Relaxed surfaces of SnGa2BaO6 (C2/m)

Miller indices refer to the conventional cell with roughly a = 5.3 Å, b = 9.1 Å, c = 6.3 Å, beta = 104.0°. A slab's termination, or an adsorbate's site, needn't be the most stable one. Unless it was free, the lattice is the bulk crystal's, which may come from another functional.

A (131) slab (5 Ba, 10 Ga, 30 O and 5 Sn atoms), relaxed in r2SCAN:
50
Lattice="7.8407 0 0 -3.66 8.2909 0 0 0 25.5943" pbc="T T F"
O -0.125 6.625 7.825
O 2.346 0.96 7.947
O 1.139 3.718 7.954
Ba 4.928 0.602 8.215
Sn -0.594 4.699 8.247
Ga 0.75 1.902 8.337
Ga -1.804 7.461 8.341
O 7.806 0.045 8.418
O 6.598 2.709 8.442
O -2.439 5.587 8.487
O 0.622 1.966 10.289
O -0.574 4.664 10.307
O -1.789 7.436 10.301
Ga -1.209 2.778 10.503
Ba 2.133 4.18 10.488
Ga -2.401 5.521 10.482
Sn 4.16 8.282 10.488
O 5.975 0.886 10.732
O 4.825 3.63 10.72
O 3.604 6.321 10.783
O -1.111 2.744 12.524
O -2.351 5.6 12.508
O 0.071 0.008 12.559
Ga 6.108 0.866 12.778
Sn 4.889 3.637 12.797
Ga 3.671 6.407 12.817
Ba -0.861 7.782 12.797
O 1.867 7.265 13.035
O 4.289 1.673 13.087
O 3.049 4.53 13.071
O 6.175 0.952 14.811
O 4.954 3.644 14.874
O 3.804 6.387 14.862
Ga 4.339 1.752 15.112
Ba -0.195 3.093 15.107
Ga 3.147 4.495 15.092
Sn 1.959 7.282 15.106
O 2.512 2.609 15.288
O 1.316 5.307 15.305
O 0.067 8.129 15.293
O 4.377 1.686 17.107
O 3.18 4.564 17.152
O 1.973 7.228 17.176
Sn 2.532 2.575 17.347
Ga 1.188 5.372 17.258
Ga 0.082 8.103 17.254
Ba 4.851 6.671 17.379
O 0.799 3.555 17.64
O -0.408 6.314 17.647
O 2.063 0.648 17.769

A (001) slab (4 Ba, 8 Ga, 24 O and 4 Sn atoms), relaxed in r2SCAN:
40
Lattice="5.2397 0 0 0 9.0249 0 0 0 28.4475" pbc="T T F"
Ba 0.637 4.512 8.345
O 1.778 0 9.88
O 4.328 1.658 9.985
O 1.69 3.067 10.047
O 1.69 5.958 10.047
O 4.328 7.366 9.985
O 4.366 4.512 10.145
Sn 5.213 0 10.831
Ga 2.6 1.488 10.886
Ga 2.6 7.537 10.886
Ga 5.184 2.951 11.226
Ga 5.184 6.074 11.226
Sn 2.584 4.512 11.252
O 3.447 0 11.933
O 0.912 1.479 12.026
O 0.912 7.546 12.026
O 3.483 2.954 12.211
O 0.764 4.512 12.22
O 3.483 6.071 12.211
Ba 1.928 0 14.043
Ba 4.372 4.512 14.405
O 0.296 0 16.228
O 2.817 1.558 16.237
O 2.817 7.467 16.237
O 0.148 3.034 16.421
O 0.148 5.991 16.421
O 2.854 4.512 16.514
Sn 3.717 0 17.195
Ga 1.116 1.562 17.221
Ga 1.116 7.463 17.221
Ga 3.7 3.024 17.561
Sn 1.088 4.512 17.617
Ga 3.7 6.001 17.561
O 1.934 0 18.303
O 4.611 1.445 18.4
O 4.611 7.579 18.4
O 1.972 2.854 18.463
O 1.972 6.171 18.463
O 4.522 4.512 18.567
Ba 0.424 0 20.102

A (10-1) slab (5 Ba, 10 Ga, 30 O and 5 Sn atoms), relaxed in r2SCAN:
50
Lattice="7.3167 0 0 0 9.0249 0 0 0 25.3718" pbc="T T F"
O 5.993 1.531 7.853
O 5.993 7.493 7.853
O 5.974 4.512 8.012
Ba 3.676 0 8.181
Sn 7.216 0 8.272
Ga 7.133 3.045 8.276
Ga 7.133 5.98 8.276
O 1.31 1.505 8.378
O 1.182 4.512 8.356
O 1.31 7.52 8.378
O 7.235 2.95 10.243
O 7.235 6.075 10.243
O 0.001 0 10.298
Ga 1.319 1.531 10.42
Sn 1.287 4.512 10.414
Ba 4.899 4.512 10.373
Ga 1.319 7.494 10.42
O 2.642 0 10.574
O 2.663 2.976 10.664
O 2.663 6.049 10.664
O 1.282 1.524 12.432
O 1.282 7.501 12.432
O 1.332 4.512 12.495
Sn 2.636 0 12.686
Ba 6.294 0 12.686
Ga 2.636 2.995 12.686
Ga 2.636 6.03 12.686
O 3.989 1.524 12.939
O 3.939 4.512 12.877
O 3.989 7.501 12.939
O 2.608 2.976 14.708
O 2.608 6.049 14.708
O 2.629 0 14.797
Ga 3.952 1.531 14.952
Ba 0.372 4.512 14.999
Sn 3.984 4.512 14.958
Ga 3.952 7.494 14.952
O 5.27 0 15.074
O 5.353 2.95 15.129
O 5.353 6.075 15.129
O 3.961 1.505 16.994
O 4.09 4.512 17.016
O 3.961 7.52 16.994
Sn 5.372 0 17.1
Ga 5.455 3.045 17.096
Ga 5.455 5.98 17.096
Ba 1.595 0 17.191
O 6.614 4.512 17.36
O 6.595 1.531 17.519
O 6.595 7.493 17.519
